Relaxed structures: Pnma YF3(010) on F-43m ScNiSb(110)

1 cell of YF3(010) on 1 of ScNiSb(110), with [001] along [1-10]; the film is strained by −1.2% and −4.8% in the plane and +2.6% along its normal. The learned potential PET-MAD placed the film on the substrate, for up to three pairs of terminations. DFT then relaxed up to 6 Å on each side of the interface, with the rest of the substrate held and the rest of the film rigid, and the same atoms of each slab alone.

The interface (36 F, 11 Ni, 11 Sb, 11 Sc and 12 Y atoms), relaxed in r2SCAN+rVV10:
81
Lattice="4.2891 0 0 0 6.0657 0 0 0 57.6" pbc="T T F"
Sb 0 3.015 6.808
Sc 0.001 6.031 7.01
Ni 2.144 4.454 7.11
Sb 2.144 0.01 9.089
Ni 0 1.508 9.104
Sc 2.147 3.027 9.06
Sc 0.002 0.001 11.225
Sb 4.288 3.034 11.223
Ni 2.144 4.547 11.225
Sb 2.145 0 13.351
Ni 0 1.516 13.351
Sc 2.145 3.033 13.351
Sc 0 0 15.495
Sb 0 3.033 15.495
Ni 2.145 4.549 15.495
Sb 2.145 0 17.64
Ni 0 1.516 17.64
Sc 2.145 3.033 17.64
Sc 0 0 19.785
Sb 0 3.033 19.785
Ni 2.145 4.549 19.785
Sb 2.145 0 21.929
Ni 0 1.516 21.929
Sc 2.145 3.033 21.929
Sb 0.003 3.02 24.071
Ni 2.145 4.546 24.064
Sc 4.288 6.048 24.075
Sb 2.135 0.013 26.224
Ni 4.287 1.464 26.193
Sc 2.155 3.011 26.209
Ni 2.137 4.468 28.156
Sb 0.029 2.971 28.385
Sc 4.231 5.99 28.385
F 3.71 0.059 30.47
F 2.406 3.18 30.786
F 1.675 0.969 31.758
Y 3.962 1.968 31.77
F 0.271 4.125 31.927
Y 2.356 4.944 31.988
F 3.707 0.198 33.162
F 2.654 3.127 33.272
F 0.503 2.169 34.066
F 1.57 5.22 34.099
Y 0.192 0.386 35.395
F 2.451 1.256 35.422
Y 1.833 3.397 35.411
F 3.866 4.309 35.389
F 0.452 2.181 36.713
F 1.561 5.215 36.713
F 3.704 0.14 37.596
F 2.599 3.172 37.595
F 1.715 1.055 38.907
Y 3.973 1.951 38.908
F 0.299 4.088 38.906
Y 2.332 4.983 38.907
F 3.703 0.138 40.219
F 2.599 3.171 40.22
F 0.454 2.18 41.1
F 1.558 5.212 41.099
Y 0.185 0.369 42.412
F 2.442 1.264 42.411
Y 1.826 3.401 42.411
F 3.86 4.297 42.412
F 0.452 2.181 43.723
F 1.561 5.215 43.723
F 3.704 0.14 44.606
F 2.599 3.172 44.605
F 1.717 1.057 45.916
Y 3.97 1.947 45.926
F 0.297 4.089 45.916
Y 2.331 4.979 45.925
F 3.694 0.143 47.245
F 2.609 3.178 47.245
F 0.481 2.182 48.102
F 1.532 5.215 48.102
Y 0.245 0.391 49.445
Y 1.765 3.424 49.447
F 2.498 1.276 49.492
F 3.804 4.309 49.492
F 0.494 2.138 50.752
F 1.518 5.171 50.752

The strained slab of Pnma YF3(010) alone (36 F and 12 Y atoms), relaxed in r2SCAN+rVV10:
48
Lattice="4.2891 0 0 0 6.0657 0 0 0 33.6" pbc="T T F"
F 3.661 0.157 6.732
F 2.644 3.19 6.732
F 1.657 1.021 7.982
Y 3.908 1.907 8.027
F 0.36 4.054 7.982
Y 2.398 4.94 8.027
F 3.676 0.119 9.368
F 2.63 3.152 9.368
F 0.469 2.155 10.218
F 1.548 5.188 10.218
Y 0.194 0.355 11.543
F 2.447 1.247 11.546
Y 1.823 3.388 11.543
F 3.859 4.279 11.546
F 0.455 2.163 12.853
F 1.563 5.196 12.853
F 3.706 0.121 13.736
F 2.601 3.153 13.736
F 1.717 1.036 15.048
Y 3.975 1.933 15.048
F 0.301 4.07 15.046
Y 2.334 4.964 15.047
F 3.706 0.119 16.359
F 2.602 3.152 16.36
F 0.456 2.162 17.24
F 1.56 5.194 17.239
Y 0.187 0.35 18.552
F 2.444 1.245 18.552
Y 1.828 3.383 18.552
F 3.862 4.278 18.553
F 0.455 2.163 19.863
F 1.563 5.196 19.863
F 3.706 0.121 20.746
F 2.601 3.153 20.745
F 1.719 1.038 22.056
Y 3.973 1.928 22.067
F 0.299 4.07 22.056
Y 2.333 4.96 22.065
F 3.697 0.124 23.385
F 2.611 3.159 23.385
F 0.484 2.163 24.242
F 1.535 5.196 24.242
Y 0.248 0.373 25.585
F 2.501 1.257 25.632
Y 1.768 3.405 25.587
F 3.806 4.29 25.632
F 0.496 2.119 26.892
F 1.521 5.152 26.892
